Relaxed structures from a DFT study of the gas-phase reaction Hf(CH3)2Cp2 + Si(O)(OSiH3)3 → Hf(CH2)(CH3)Cp2 + Si(OH)(OSiH3)3; second reactant: a molecular model of a non-bridging oxygen, surface modeled: silica

They can include metastable forms and fragments. Learned potentials proposed many of the starting structures.

A free molecule (12 C, 15 H and 1 Hf atoms, doublet), relaxed in ωB97X-D3(BJ):
28
pbc="F F F"
Hf 0.18 -0.102 0.066
C 2.34 -0.57 -0.179
H 3.185 0.029 0.198
H 2.727 -1.495 -0.64
C -0.204 -1.373 1.897
H -1.237 -1.3 2.285
H 0.47 -1.083 2.723
H -0.017 -2.44 1.684
C -1.104 1.938 0.736
H -2.193 1.907 0.701
C -0.299 1.61 1.855
H -0.659 1.258 2.82
C 1.056 1.784 1.486
H 1.922 1.577 2.114
C 1.091 2.246 0.144
H 1.988 2.463 -0.435
C -0.242 2.343 -0.319
H -0.553 2.677 -1.308
C -1.539 -1.735 -0.79
H -2.152 -2.259 -0.059
C -1.831 -0.481 -1.377
H -2.723 0.119 -1.199
C -0.761 -0.15 -2.256
H -0.69 0.744 -2.874
C 0.183 -1.202 -2.21
H 1.121 -1.243 -2.761
C -0.288 -2.174 -1.294
H 0.23 -3.089 -1.007

The products' complex (12 C, 25 H, 1 Hf, 4 O and 4 Si atoms, doublet), relaxed in ωB97X-D3(BJ):
46
pbc="F F F"
Hf -0.867 -0.777 1.676
C -0.94 -1.535 3.802
H -0.33 -0.9 4.469
H -0.544 -2.563 3.877
H -1.961 -1.556 4.226
C 1.371 -0.845 1.474
H 2.067 -0.005 1.631
H 1.376 -0.675 -0.534
H 1.945 -1.787 1.44
C -1.098 -3.232 1.12
H -0.567 -3.955 1.737
C -2.407 -2.738 1.358
H -3.054 -3.019 2.189
C -2.712 -1.802 0.341
H -3.644 -1.248 0.24
C -1.586 -1.706 -0.522
H -1.493 -1.068 -1.401
C -0.6 -2.608 -0.047
H 0.373 -2.779 -0.503
C -1.647 1.233 2.979
H -1.871 1.108 4.037
C -0.391 1.581 2.43
H 0.524 1.766 2.992
C -0.525 1.628 1.016
H 0.264 1.875 0.308
C -1.86 1.298 0.694
H -2.282 1.236 -0.308
C -2.554 1.039 1.908
H -3.604 0.76 2.001
O 1.566 -0.628 -1.492
Si 1.313 0.77 -2.277
O 1.993 0.61 -3.738
Si 2.921 -0.541 -4.461
H 4.152 -0.783 -3.667
H 3.289 -0.033 -5.805
H 2.161 -1.808 -4.598
O 1.964 2.039 -1.489
Si 3.445 2.382 -0.861
H 3.751 3.808 -1.127
H 4.479 1.516 -1.482
H 3.419 2.148 0.606
O -0.272 1.088 -2.431
Si -1.177 2.392 -2.859
H -0.827 2.836 -4.231
H -2.6 1.973 -2.815
H -0.96 3.506 -1.904

The reactants' complex (12 C, 25 H, 1 Hf, 4 O and 4 Si atoms, doublet), relaxed in ωB97X-D3(BJ):
46
pbc="F F F"
Hf -0.054 0.93 -1.768
C -0.805 -0.808 -0.399
H -1.495 -0.275 0.257
H 0.246 -0.891 -0.086
H -1.198 -1.632 -0.994
C -2.077 1.43 -2.609
H -2.069 2.284 -3.309
H -2.5 0.571 -3.156
H -2.782 1.688 -1.799
C 2.034 -0.014 -2.728
H 2.943 -0.004 -2.127
C 1.599 1.008 -3.617
H 2.117 1.945 -3.818
C 0.384 0.584 -4.209
H -0.214 1.149 -4.922
C 0.067 -0.696 -3.687
H -0.82 -1.281 -3.926
C 1.092 -1.07 -2.787
H 1.139 -1.998 -2.216
C 0.79 1.814 0.432
H 1.079 1.107 1.21
C 1.624 2.342 -0.582
H 2.684 2.129 -0.713
C 0.838 3.209 -1.392
H 1.19 3.785 -2.247
C -0.478 3.226 -0.862
H -1.317 3.798 -1.254
C -0.511 2.353 0.251
H -1.379 2.125 0.871
O -0.804 -2.339 1.225
Si -0.282 -1.467 2.46
O -0.426 -2.313 3.856
Si -0.977 -3.835 4.138
H -2.401 -3.971 3.737
H -0.858 -4.085 5.597
H -0.16 -4.836 3.406
O 1.304 -1.034 2.294
Si 2.529 -1.842 1.573
H 2.478 -3.3 1.846
H 2.477 -1.63 0.096
H 3.813 -1.282 2.064
O -1.062 -0.04 2.688
Si -1.771 0.624 4.009
H -0.778 0.865 5.087
H -2.858 -0.244 4.529
H -2.351 1.925 3.585
